Relaxed point defects in TiCr2B4 (Immm)

Each is one defect in a periodic cell, named by the atoms that it adds and removes. Nearby atoms may have rearranged, and its site needn't be the most stable one. Unless it was free, the lattice is the bulk crystal's, which may come from another functional.

One interstitial H atom (B16Cr8HTi4), relaxed in r2SCAN with the lattice free:
29
Lattice="5.9608 0.0216 -0.0001 -0.0223 -6.232 0 -4.4873 -4.6903 -6.515" pbc="T T T"
Ti -1.54 -7.796 -6.507
Ti 1.443 -7.784 -6.5
Ti -1.527 -4.681 -6.494
Ti 1.456 -4.669 -6.5
B -3.033 -9.355 -5.609
B -0.051 -9.346 -5.615
B -3.025 -6.245 -5.617
B -0.043 -6.237 -5.614
B -1.54 -9.323 -4.693
B 1.438 -9.338 -4.671
B -1.536 -6.268 -4.695
B 1.446 -6.233 -4.673
Cr -0.045 -7.796 -4.063
Cr 2.931 -7.77 -4.062
Cr -0.003 -4.682 -4.074
Cr 2.91 -4.659 -4.073
H -1.527 -4.678 -3.275
Cr -1.525 -6.255 -2.416
Cr 1.453 -6.228 -2.421
Cr -1.528 -3.105 -2.418
Cr 1.452 -3.11 -2.423
B -0.022 -4.672 -1.794
B 2.93 -4.668 -1.794
B -0.023 -1.557 -1.814
B 2.954 -1.548 -1.814
B 1.453 -4.669 -0.863
B 4.435 -4.658 -0.864
B 1.464 -1.553 -0.876
B 4.446 -1.542 -0.87
